Relaxed structures from a DFT study of interstitial H in amorphous InGaZnO4 of low density (4.75 g/cm³)

They can include metastable forms and reference structures, such as a clean host or a free molecule. Learned potentials proposed many of the starting structures, and made any amorphous part.

A periodic cell (Ga24HIn24O96Zn24, charge +1), relaxed in HSE06:
169
Lattice="13.9776 0 0 0 13.9776 0 0 0 13.9776" pbc="T T T"
O 2.258 1.351 0.006
In 5.823 4.058 0.033
Zn 8.671 12.64 0.068
O 13.296 10.326 0.223
O 13.28 0.393 0.343
O 12.767 3.103 0.311
In 0.454 4.558 0.264
O 10.603 12.677 0.323
Zn 3.714 0.122 0.532
O 2.285 5.795 0.504
O 10.693 5.335 0.707
O 10.222 9.655 0.795
O 8.78 7.415 0.927
Ga 10.625 7.81 0.872
Ga 8.878 5.581 0.957
In 11.644 11.055 1.212
O 7.582 11.506 1.165
In 5.248 7.492 1.369
Zn 10.845 3.591 1.529
O 6.285 9.218 1.509
In 8.335 9.472 1.494
Ga 12.903 1.738 1.621
In 0.854 12.101 1.577
O 3.376 8.349 1.703
Ga 2.021 7.073 1.771
O 0.289 7.701 1.823
O 4.269 11.455 1.918
O 4.716 0.717 2.045
O 5.776 3.642 2.057
Ga 6.027 11.02 2.056
O 2.284 13.495 2.062
Zn 1.897 1.4 2.154
O 0.238 4.774 2.286
O 1.417 10.292 2.316
O 12.943 12.431 2.295
O 2.886 3.018 2.501
O 11.339 7.358 2.517
Ga 3.191 10.038 2.533
O 8.663 4.89 2.678
Ga 4.653 2.383 2.822
O 11.592 2.379 2.789
O 0.199 1.778 2.868
In 13.054 6.317 3.142
O 5.538 6.428 3.113
O 12.043 10.053 3.135
Zn 3.915 13.213 3.096
Ga 1.778 4.244 3.306
Zn 6.798 4.763 3.269
O 2.366 6.112 3.32
Zn 0.053 9.317 3.413
O 8.94 9.622 3.489
O 6.235 10.964 3.91
Ga 12.637 11.66 3.938
In 10.786 8.66 4.089
Ga 4.011 6.046 4.153
In 9.929 5.117 4.326
O 3.565 9.905 4.298
O 12.014 4.979 4.425
In 13.042 2.674 4.52
O 5.072 2.171 4.571
O 13.404 7.788 4.604
Ga 7.708 10.229 4.695
O 0.083 10.934 4.75
O 11.237 12.482 4.708
O 0.827 3.789 4.8
O 3.537 4.475 4.941
O 9.852 7.021 5.038
O 4.083 13.083 4.954
O 6.61 5.164 5.205
Zn 6.291 7.141 5.177
In 4.694 11.204 5.433
Zn 5.175 3.726 5.647
O 9.114 3.771 5.641
O 4.42 7.106 5.552
Zn 3.319 8.579 5.648
Zn 4.93 0.636 5.718
O 7.254 8.71 5.7
O 8.28 11.66 5.718
Zn 11.755 13.949 5.661
O 13.257 1.009 5.827
Zn 10.166 11.441 5.878
Zn 1.989 4.499 6.108
O 10.45 9.508 6.055
O 6.789 0.524 6.272
O 11.888 3.15 6.385
Zn 12.296 5.008 6.462
Zn 0.431 10.502 6.487
In 13.944 7.561 6.614
In 8.974 8.031 6.618
O 1.667 8.71 6.591
Zn 10.015 2.493 6.713
Ga 7.349 12.833 6.77
In 7.656 4.476 6.941
O 0.253 5.543 6.975
O 4.081 9.795 7.111
O 5.856 11.822 7.096
O 10.642 0.679 7.157
O 5.861 3.546 7.518
O 13.146 9.224 7.54
O 8.413 6.235 7.627
O 10.654 11.802 7.723
O 4.512 1.335 7.769
In 12.589 1.702 7.803
O 2.588 4.413 7.931
O 1.481 11.114 7.954
In 6.774 1.464 8.128
O 11.601 5.833 8.091
Ga 2.548 9.542 8.133
O 8.455 2.822 8.242
In 11.217 9.812 8.171
Zn 4.018 3.241 8.28
O 8.104 13.525 8.32
Zn 4.939 11.007 8.443
Ga 9.923 13.368 8.358
Ga 0.869 4.553 8.52
O 9.902 8.226 8.532
O 0.26 2.796 8.633
Ga 9.924 6.362 8.695
O 13.4 0.128 8.992
O 11.232 2.8 9.209
O 1.582 8.682 9.434
Zn 0.03 9.866 9.398
O 2.649 13.671 9.443
Ga 4.117 0.782 9.475
Ga 2.158 11.926 9.493
In 1.093 1.167 9.661
Ga 9.498 3.266 9.726
O 3.592 10.782 9.669
In 12.047 4.606 9.835
O 12.262 10.548 9.803
O 0.014 5.361 9.9
O 9.819 5.088 10.009
O 10.564 13.487 10.042
O 5.869 0.788 10.07
O 3.142 2.256 10.115
In 12.482 12.601 10.111
O 0.685 11.615 10.501
O 8.882 2.414 11.238
Zn 2.06 8.19 11.182
Zn 9.702 0.525 11.413
Zn 0.904 5.618 11.563
O 2.698 6.482 11.639
O 1.037 1.123 11.68
O 11.777 4.261 11.882
In 6.522 0.642 12.032
In 2.645 2.528 12.205
O 12.712 12.507 12.175
O 11.397 1.048 12.285
O 0.908 9.092 12.384
H 4.484 12.943 12.423
O 1.258 3.955 12.485
In 0.265 11.076 12.465
O 8.26 13.674 12.492
O 4.105 3.897 12.842
O 4.74 13.769 12.839
Ga 11.559 2.758 12.878
Ga 8.474 3.052 12.974
Zn 11.764 5.798 13.037
O 6.769 2.34 13.137
Ga 3.466 5.649 13.071
O 13.748 6.188 13.115
Ga 0.882 0.283 13.263
Ga 11.855 13.606 13.335
O 11.63 7.7 13.363
O 1.364 12.502 13.547
O 7.85 4.678 13.703
O 5.116 6.14 13.849
In 13.618 8.234 13.796
O 9.988 2.726 13.921

A periodic cell (Ga24HIn24O96Zn24, charge +1), relaxed in r2SCAN:
169
Lattice="13.9776 0 0 0 13.9776 0 0 0 13.9776" pbc="T T T"
Zn 8.604 12.596 0.002
O 2.015 1.506 0.13
In 5.856 4.208 0.082
In 0.622 4.401 0.242
O 13.285 10.274 0.192
O 13.173 0.362 0.304
O 12.865 3.041 0.287
O 10.517 12.651 0.276
Zn 3.641 0.345 0.43
H 6.922 1.762 0.367
O 2.389 5.707 0.565
O 10.727 5.28 0.682
O 10.226 9.633 0.713
Ga 10.661 7.805 0.817
O 8.812 7.389 0.868
Ga 8.922 5.569 0.964
O 7.58 11.471 1.141
In 11.637 11.047 1.16
In 5.211 7.482 1.328
Zn 10.932 3.607 1.542
O 6.305 9.171 1.516
In 8.361 9.432 1.494
Ga 12.89 1.667 1.629
In 0.865 12.159 1.567
O 3.347 8.351 1.651
Ga 2.035 7.037 1.75
O 0.3 7.679 1.814
O 4.802 0.743 1.915
O 4.28 11.433 1.871
O 5.86 3.594 2.05
Ga 6.029 10.969 2.033
O 2.337 13.53 2.023
Zn 1.851 1.413 2.195
O 0.274 4.694 2.266
O 1.394 10.307 2.252
O 12.919 12.442 2.261
O 2.902 3.01 2.494
O 11.34 7.307 2.466
Ga 3.167 10.039 2.476
O 8.646 4.889 2.669
Ga 4.663 2.368 2.791
O 11.578 2.358 2.774
O 0.139 1.629 2.93
Zn 4.004 13.213 2.964
In 13.068 6.261 3.082
O 5.501 6.389 3.076
O 12.041 10.036 3.077
Ga 1.813 4.245 3.332
Zn 6.79 4.771 3.291
Zn 0.041 9.299 3.329
O 2.321 6.145 3.359
O 8.991 9.563 3.486
O 6.263 10.926 3.882
Ga 12.628 11.639 3.897
In 10.882 8.593 4.103
Ga 3.993 6.054 4.151
O 3.557 9.871 4.233
In 9.948 5.05 4.312
O 12.049 4.909 4.394
O 5.076 2.154 4.539
In 13.021 2.656 4.527
O 13.28 7.794 4.558
Ga 7.737 10.183 4.67
O 0.081 10.896 4.696
O 11.237 12.463 4.697
O 0.836 3.735 4.797
O 4.133 13.085 4.828
O 3.505 4.461 4.908
O 9.927 6.952 5.056
O 6.572 5.161 5.206
Zn 6.278 7.131 5.197
In 4.684 11.192 5.36
Zn 5.129 3.695 5.637
O 9.057 3.694 5.581
O 4.409 7.103 5.558
Zn 3.284 8.571 5.598
Zn 4.937 0.607 5.685
O 7.262 8.677 5.689
O 8.294 11.611 5.712
Zn 11.796 13.898 5.67
O 13.254 1.003 5.873
Zn 10.182 11.412 5.87
Zn 1.965 4.476 6.107
O 10.456 9.481 6.051
O 6.826 0.52 6.188
O 11.82 3.137 6.388
Zn 12.285 4.984 6.45
Zn 0.389 10.485 6.445
O 1.633 8.701 6.532
In 13.902 7.547 6.569
In 8.989 7.979 6.601
Zn 9.958 2.428 6.66
Ga 7.345 12.819 6.708
In 7.632 4.434 6.921
O 0.237 5.524 6.946
O 4.041 9.816 7.036
O 5.821 11.852 7.037
O 10.61 0.645 7.133
O 5.82 3.508 7.492
O 13.125 9.212 7.514
O 8.421 6.181 7.615
O 4.504 1.257 7.676
O 10.682 11.798 7.714
In 12.527 1.691 7.826
O 2.574 4.4 7.911
O 1.408 11.1 7.922
In 6.758 1.422 8.079
O 11.605 5.777 8.092
Ga 2.518 9.547 8.089
O 8.444 2.793 8.229
In 11.2 9.78 8.166
Zn 3.982 3.183 8.261
Ga 9.888 13.342 8.341
O 8.069 13.487 8.289
Zn 4.867 11.067 8.368
Ga 0.86 4.571 8.516
O 9.9 8.174 8.53
O 0.168 2.845 8.671
Ga 9.927 6.312 8.698
O 13.37 0.138 9.015
O 11.187 2.724 9.27
Ga 4.097 0.731 9.405
O 1.552 8.655 9.382
Zn 0.01 9.843 9.386
O 2.599 13.664 9.37
Ga 2.103 11.926 9.454
O 3.531 10.755 9.579
In 1.081 1.203 9.656
Ga 9.459 3.24 9.732
In 12.066 4.535 9.828
O 12.24 10.506 9.808
O 0.015 5.378 9.912
O 5.857 0.786 9.998
O 3.139 2.25 9.982
O 9.822 5.049 10.031
O 10.483 13.456 10.049
In 12.44 12.576 10.085
O 0.642 11.613 10.479
Zn 2.053 8.164 11.124
O 8.753 2.42 11.261
Zn 9.577 0.492 11.391
Zn 0.949 5.583 11.541
O 2.716 6.491 11.613
O 1.068 1.187 11.682
O 11.836 4.189 11.886
In 6.284 0.591 12.025
O 11.315 1.011 12.217
In 2.908 2.342 12.195
O 12.634 12.447 12.154
O 0.91 9.076 12.33
O 1.706 4.043 12.497
In 0.25 11.073 12.454
O 8.088 13.687 12.479
O 4.327 0.658 12.614
O 4.335 3.848 12.742
Ga 11.635 2.679 12.876
Ga 8.605 3.064 12.999
Ga 3.402 5.486 12.987
Zn 11.865 5.716 13.053
O 13.837 6.076 13.146
Ga 0.811 0.351 13.261
O 11.683 7.618 13.322
Ga 11.773 13.569 13.28
O 6.92 2.182 13.469
O 1.296 12.561 13.523
O 7.904 4.653 13.669
O 5.085 6.161 13.782
In 13.664 8.185 13.757
O 10.073 2.665 13.958

A periodic cell (Ga24HIn24O96Zn24, charge +1), relaxed in HSE06:
169
Lattice="13.9776 0 0 0 13.9776 0 0 0 13.9776" pbc="T T T"
Zn 8.612 12.584 0.001
O 2.046 1.47 0.128
In 5.846 4.221 0.073
In 0.595 4.441 0.229
O 13.245 10.242 0.151
O 13.183 0.381 0.308
H 6.912 1.777 0.347
O 12.857 3.055 0.272
O 10.534 12.629 0.268
Zn 3.674 0.339 0.429
O 2.365 5.735 0.533
O 10.716 5.277 0.689
O 10.215 9.628 0.731
Ga 10.656 7.805 0.816
O 8.811 7.385 0.872
Ga 8.919 5.569 0.964
O 7.564 11.457 1.129
In 11.642 11.026 1.152
In 5.192 7.483 1.318
Zn 10.892 3.588 1.55
O 6.294 9.162 1.479
In 8.342 9.427 1.468
Ga 12.901 1.7 1.62
In 0.878 12.167 1.603
Ga 2.021 7.038 1.746
O 3.344 8.346 1.688
O 0.289 7.665 1.781
O 4.799 0.742 1.93
O 4.274 11.421 1.873
O 5.87 3.582 2.025
Ga 6.017 10.95 2.022
O 2.33 13.525 2.063
Zn 1.869 1.413 2.197
O 0.266 4.72 2.249
O 12.924 12.408 2.25
O 1.383 10.306 2.254
O 2.91 3.015 2.51
O 11.343 7.326 2.467
Ga 3.154 10.041 2.492
O 8.666 4.877 2.671
Ga 4.674 2.375 2.79
O 11.594 2.361 2.78
O 0.153 1.667 2.912
O 5.493 6.357 3.028
Zn 4.007 13.208 2.975
In 13.059 6.273 3.088
O 12.021 10.034 3.087
Ga 1.794 4.247 3.31
Zn 6.796 4.772 3.274
O 2.336 6.123 3.332
Zn 0.032 9.302 3.347
O 8.941 9.563 3.463
O 6.23 10.893 3.875
Ga 12.613 11.636 3.894
Ga 4.005 6.046 4.121
In 10.808 8.616 4.062
In 9.936 5.072 4.329
O 3.513 9.926 4.258
O 12.022 4.944 4.398
O 5.096 2.172 4.534
In 13.044 2.632 4.533
O 13.369 7.768 4.55
Ga 7.711 10.185 4.668
O 0.06 10.908 4.707
O 11.229 12.464 4.688
O 0.83 3.752 4.786
O 4.146 13.092 4.843
O 3.525 4.48 4.923
O 9.881 6.981 5.027
O 6.595 5.17 5.202
Zn 6.284 7.129 5.242
In 4.679 11.207 5.373
O 4.411 7.128 5.5
Zn 5.145 3.712 5.64
O 9.091 3.737 5.636
Zn 3.293 8.592 5.6
Zn 4.94 0.63 5.685
O 7.273 8.685 5.707
O 8.274 11.633 5.672
Zn 11.75 13.908 5.674
O 13.246 0.976 5.856
Zn 10.158 11.412 5.851
O 10.452 9.482 6.025
Zn 1.978 4.482 6.095
O 6.819 0.52 6.213
O 11.867 3.122 6.38
Zn 12.291 4.98 6.45
Zn 0.412 10.488 6.449
In 13.934 7.552 6.559
In 8.999 7.994 6.601
O 1.651 8.705 6.554
Zn 9.994 2.464 6.718
Ga 7.343 12.818 6.713
In 7.633 4.451 6.936
O 0.23 5.534 6.955
O 5.835 11.83 7.038
O 4.054 9.808 7.053
O 10.624 0.65 7.16
O 5.83 3.531 7.499
O 13.13 9.199 7.502
O 8.408 6.205 7.617
O 4.514 1.283 7.696
O 10.642 11.78 7.699
In 12.562 1.672 7.814
O 2.566 4.397 7.909
O 1.423 11.095 7.946
In 6.756 1.429 8.085
O 11.574 5.767 8.092
Ga 2.535 9.545 8.107
In 11.215 9.789 8.145
O 8.425 2.802 8.245
Zn 3.99 3.207 8.295
Ga 9.893 13.331 8.348
O 8.079 13.486 8.282
Zn 4.917 11.014 8.384
Ga 0.849 4.537 8.499
O 9.912 8.191 8.515
O 0.217 2.789 8.63
Ga 9.911 6.328 8.7
O 13.371 0.133 9.039
O 11.174 2.755 9.221
Ga 4.103 0.739 9.412
O 1.572 8.661 9.398
Zn 0.029 9.86 9.37
O 2.614 13.659 9.378
Ga 2.13 11.917 9.479
O 3.56 10.755 9.593
In 1.091 1.179 9.671
Ga 9.45 3.251 9.736
In 12.03 4.55 9.825
O 12.254 10.533 9.77
O 13.974 5.305 9.905
O 5.866 0.778 9.998
O 3.151 2.245 10.007
O 9.795 5.064 10.029
In 12.446 12.58 10.109
O 10.49 13.44 10.053
O 0.675 11.595 10.506
Zn 2.076 8.174 11.144
O 8.77 2.426 11.264
Zn 9.579 0.478 11.4
Zn 0.952 5.547 11.522
O 2.709 6.47 11.592
O 1.091 1.161 11.691
O 11.786 4.18 11.872
In 6.287 0.577 12.017
O 11.302 1.004 12.248
In 2.907 2.337 12.209
O 12.671 12.465 12.162
O 0.938 9.074 12.365
O 1.691 4.02 12.517
In 0.269 11.065 12.474
O 8.075 13.672 12.475
O 4.348 0.653 12.61
O 4.323 3.851 12.751
Ga 11.616 2.681 12.88
Ga 8.591 3.071 12.993
Ga 3.397 5.489 12.978
Zn 11.835 5.71 13.045
O 13.81 6.072 13.104
Ga 0.824 0.334 13.272
O 11.672 7.614 13.323
Ga 11.792 13.565 13.296
O 6.916 2.182 13.446
O 1.286 12.545 13.56
O 7.891 4.654 13.675
In 13.653 8.171 13.737
O 5.072 6.167 13.777
O 10.053 2.67 13.956

A periodic cell (Ga24HIn24O96Zn24, charge -1), relaxed in r2SCAN:
169
Lattice="13.9776 0 0 0 13.9776 0 0 0 13.9776" pbc="T T T"
In 5.894 4.074 0.064
Zn 8.593 12.659 0.08
O 2.033 1.459 0.169
In 0.623 4.326 0.215
O 13.309 10.243 0.223
O 13.197 0.335 0.312
O 12.825 3.021 0.299
O 10.514 12.692 0.375
Zn 3.719 0.408 0.488
O 2.38 5.662 0.53
O 10.749 5.294 0.732
O 10.222 9.656 0.692
Ga 10.661 7.831 0.814
O 8.819 7.422 0.901
Ga 8.932 5.596 0.99
In 11.645 11.052 1.148
O 7.572 11.492 1.201
In 5.251 7.466 1.371
Zn 10.93 3.579 1.531
In 8.368 9.468 1.517
Ga 12.882 1.644 1.626
O 3.356 8.299 1.634
O 6.312 9.178 1.559
In 0.864 12.068 1.58
Ga 2.038 6.988 1.734
O 0.306 7.638 1.803
O 4.263 11.4 1.891
O 4.73 0.704 2.061
O 5.756 3.654 2.1
Ga 6.018 10.978 2.098
O 2.277 13.458 2.111
Zn 1.847 1.342 2.239
O 0.268 4.669 2.241
O 1.413 10.227 2.277
O 12.921 12.428 2.262
O 2.869 2.956 2.546
O 11.337 7.332 2.463
Ga 3.19 9.979 2.516
O 8.62 4.932 2.695
O 11.565 2.327 2.78
O 0.122 1.622 2.936
Ga 4.651 2.367 2.858
In 13.052 6.247 3.045
O 5.492 6.43 3.148
O 12.022 10.033 3.073
Zn 3.932 13.136 3.051
Ga 1.775 4.206 3.333
Zn 6.766 4.773 3.308
O 2.314 6.095 3.34
Zn 0.03 9.274 3.341
O 8.989 9.589 3.51
O 6.24 10.95 3.942
Ga 12.603 11.636 3.893
In 10.882 8.597 4.117
Ga 3.959 6.033 4.183
O 3.627 9.802 4.248
In 9.948 5.066 4.303
O 12.045 4.91 4.376
In 12.995 2.618 4.525
O 13.253 7.771 4.538
O 5.094 2.159 4.603
Ga 7.716 10.193 4.691
O 0.068 10.896 4.665
O 11.217 12.463 4.7
O 0.806 3.706 4.808
O 3.486 4.43 4.93
O 4.142 13.029 4.911
O 9.935 6.959 5.074
O 6.549 5.172 5.222
Zn 6.216 7.153 5.181
In 4.665 11.131 5.526
O 9.045 3.707 5.553
O 4.361 7.053 5.608
Zn 4.967 0.574 5.699
Zn 5.107 3.708 5.701
Zn 3.239 8.54 5.653
O 7.246 8.664 5.676
Zn 11.764 13.873 5.725
O 8.256 11.591 5.778
O 13.228 0.983 5.9
Zn 10.145 11.429 5.878
O 10.432 9.499 6.05
Zn 1.962 4.395 6.132
O 6.875 0.512 6.212
O 11.799 3.13 6.354
Zn 12.29 4.967 6.43
Zn 0.366 10.365 6.384
O 1.562 8.693 6.504
In 13.89 7.493 6.555
In 8.971 8 6.601
Zn 9.931 2.445 6.661
Ga 7.288 12.789 6.79
In 7.644 4.486 6.904
O 0.261 5.479 6.937
O 4 9.767 7.003
O 10.562 0.651 7.147
O 5.773 11.856 7.183
O 5.835 3.565 7.533
O 13.06 9.123 7.497
O 8.449 6.205 7.624
O 4.572 1.269 7.699
O 10.713 11.82 7.707
In 12.486 1.707 7.833
O 2.571 4.305 7.949
O 1.194 11.029 7.939
In 6.743 1.576 8.003
O 11.65 5.805 8.06
O 8.495 2.877 8.198
Ga 2.617 9.711 8.167
In 11.193 9.793 8.16
Zn 3.938 3.042 8.37
Ga 9.879 13.332 8.369
O 8.061 13.409 8.356
Ga 0.869 4.603 8.539
O 9.89 8.199 8.533
O 0.089 2.92 8.743
Ga 9.976 6.343 8.68
Zn 4.81 12.071 8.799
O 2.214 13.796 8.815
O 13.224 0.204 9.101
O 11.209 2.787 9.225
Ga 3.999 0.34 9.272
Zn 0.01 9.818 9.291
Ga 1.867 12.093 9.314
O 1.616 8.7 9.373
O 3.366 11 9.447
In 0.988 1.249 9.676
Ga 9.498 3.296 9.725
H 7.147 0.122 9.841
In 12.12 4.561 9.828
O 12.256 10.482 9.798
O 0.049 5.474 9.914
O 3.27 2.017 10.009
O 9.888 5.109 10.028
O 6.71 0.963 10.096
In 12.399 12.564 10.141
O 10.436 13.426 10.089
O 0.545 11.772 10.508
Zn 2.02 8.12 11.095
O 9.007 2.499 11.297
Zn 9.581 0.539 11.424
Zn 0.977 5.511 11.577
O 1.181 0.994 11.675
O 2.724 6.471 11.654
O 11.883 4.191 11.885
In 6.343 0.741 12.19
O 11.365 0.989 12.228
In 2.923 2.291 12.174
O 12.498 12.321 12.224
O 0.881 9.053 12.3
O 1.489 3.83 12.396
In 0.213 11.049 12.433
O 8.128 13.705 12.541
O 4.362 0.679 12.678
O 4.236 3.874 12.79
Ga 11.595 2.68 12.859
Ga 8.565 3.095 13.015
Ga 3.516 5.573 13.038
Zn 11.872 5.694 13.084
O 13.848 6.053 13.166
Ga 0.855 0.293 13.301
O 6.899 2.379 13.282
O 11.684 7.608 13.325
Ga 11.766 13.559 13.32
O 1.274 12.488 13.546
O 7.931 4.735 13.7
O 5.162 6.134 13.828
In 13.672 8.158 13.756
O 10.066 2.686 13.958

A periodic cell (Ga24HIn24O96Zn24, charge -1), relaxed in HSE06:
169
Lattice="13.9776 0 0 0 13.9776 0 0 0 13.9776" pbc="T T T"
In 5.898 4.076 0.032
Zn 8.612 12.644 0.074
O 2.205 1.317 0.186
In 0.573 4.391 0.195
O 13.239 10.185 0.175
O 13.272 0.36 0.338
O 12.817 3.043 0.278
Zn 4.037 0.569 0.365
O 10.541 12.679 0.35
O 2.344 5.694 0.495
O 10.737 5.269 0.747
O 10.174 9.66 0.687
Ga 10.633 7.846 0.806
O 8.801 7.414 0.898
Ga 8.931 5.591 0.989
In 11.628 11.022 1.127
O 7.532 11.486 1.175
In 5.214 7.461 1.356
Zn 10.894 3.538 1.544
O 6.273 9.172 1.502
In 8.32 9.463 1.487
Ga 12.933 1.698 1.615
Ga 2.003 6.977 1.744
O 3.335 8.281 1.696
In 0.845 12.076 1.685
O 0.273 7.607 1.765
O 4.224 11.392 1.882
O 4.67 0.702 2.093
O 5.776 3.619 2.056
Ga 5.979 10.964 2.076
Zn 1.923 1.289 2.244
O 0.228 4.712 2.211
O 12.871 12.389 2.247
O 1.366 10.194 2.27
O 11.305 7.35 2.457
Ga 3.145 9.982 2.531
O 2.075 13.411 2.528
O 2.882 2.96 2.571
O 8.627 4.914 2.689
O 11.594 2.298 2.781
O 0.203 1.812 2.88
Ga 4.655 2.389 2.878
In 13.01 6.262 3.044
O 5.472 6.383 3.092
O 11.967 10.026 3.075
Zn 3.87 13.103 3.065
Ga 1.697 4.164 3.288
Zn 6.762 4.768 3.278
O 2.304 6.034 3.313
Zn 13.965 9.281 3.366
O 8.922 9.59 3.478
O 6.191 10.9 3.918
Ga 12.535 11.632 3.89
Ga 3.95 6.004 4.139
In 10.787 8.614 4.079
In 9.918 5.095 4.311
O 3.54 9.9 4.277
O 11.994 4.946 4.372
In 13.015 2.576 4.536
O 13.293 7.75 4.525
O 5.19 2.185 4.596
Ga 7.676 10.197 4.683
O 13.968 10.9 4.681
O 11.159 12.475 4.681
O 0.777 3.742 4.81
O 4.235 13.05 4.915
O 3.52 4.434 4.962
O 9.861 6.989 5.051
O 6.58 5.194 5.205
Zn 6.205 7.156 5.194
O 4.341 7.086 5.517
In 4.659 11.155 5.549
O 9.074 3.749 5.598
Zn 3.237 8.573 5.643
Zn 5.049 0.593 5.683
Zn 5.137 3.739 5.704
O 7.24 8.671 5.683
O 8.214 11.604 5.755
Zn 11.695 13.86 5.753
O 13.196 0.941 5.887
Zn 10.101 11.422 5.865
O 10.415 9.497 6.027
Zn 1.965 4.439 6.103
O 11.832 3.107 6.347
O 6.911 0.507 6.361
Zn 12.271 4.96 6.423
Zn 0.399 10.386 6.387
In 13.909 7.508 6.527
O 1.565 8.704 6.509
In 8.96 8.03 6.611
Zn 9.952 2.474 6.717
In 7.66 4.537 6.904
O 0.219 5.501 6.937
Ga 7.299 12.753 6.882
O 4.013 9.765 7.008
O 10.555 0.648 7.2
O 5.758 11.853 7.211
O 5.842 3.648 7.544
O 13.07 9.108 7.494
O 8.42 6.256 7.645
O 4.534 1.357 7.704
O 10.783 11.807 7.655
In 12.507 1.686 7.832
O 2.536 4.363 7.937
In 6.669 1.706 8.015
O 1.224 11.027 7.96
O 11.597 5.793 8.059
In 11.221 9.799 8.145
O 8.477 2.924 8.206
Ga 2.653 9.716 8.191
Zn 3.862 3.09 8.384
Ga 9.933 13.267 8.399
Ga 0.822 4.581 8.507
O 9.899 8.229 8.525
O 8.133 13.162 8.454
O 0.13 2.863 8.701
Ga 9.95 6.374 8.693
Zn 4.843 12.093 8.855
O 2.204 13.79 8.861
O 13.226 0.203 9.134
O 11.198 2.821 9.184
Ga 3.98 0.375 9.258
Zn 0.034 9.798 9.275
Ga 1.892 12.077 9.348
O 1.657 8.701 9.388
O 3.397 11.001 9.472
H 7.336 0.086 9.643
In 0.975 1.23 9.72
Ga 9.489 3.308 9.728
In 12.065 4.591 9.829
O 12.286 10.486 9.781
O 0.013 5.41 9.906
O 6.877 0.906 9.975
O 3.233 2.042 10.013
O 9.852 5.129 10.032
O 10.509 13.387 10.108
In 12.457 12.542 10.185
O 0.591 11.743 10.557
Zn 2.055 8.128 11.119
O 9.033 2.49 11.295
Zn 9.647 0.508 11.431
Zn 0.979 5.469 11.55
O 2.717 6.436 11.627
O 1.217 0.969 11.717
O 11.827 4.189 11.872
In 6.459 0.76 12.036
In 2.926 2.294 12.16
O 11.396 0.983 12.271
O 0.924 9.042 12.346
O 12.589 12.354 12.259
O 1.478 3.803 12.433
O 4.485 0.717 12.535
In 0.26 11.031 12.488
O 8.168 13.697 12.524
O 4.221 3.866 12.8
Ga 11.582 2.686 12.863
Ga 8.566 3.097 13.002
Ga 3.501 5.567 13.032
Zn 11.823 5.689 13.08
O 13.808 6.053 13.101
O 6.891 2.39 13.2
Ga 0.944 0.234 13.343
O 11.654 7.598 13.327
Ga 11.833 13.566 13.363
O 7.927 4.726 13.701
In 13.649 8.135 13.732
O 1.301 12.433 13.651
O 5.142 6.131 13.818
O 10.049 2.674 13.955
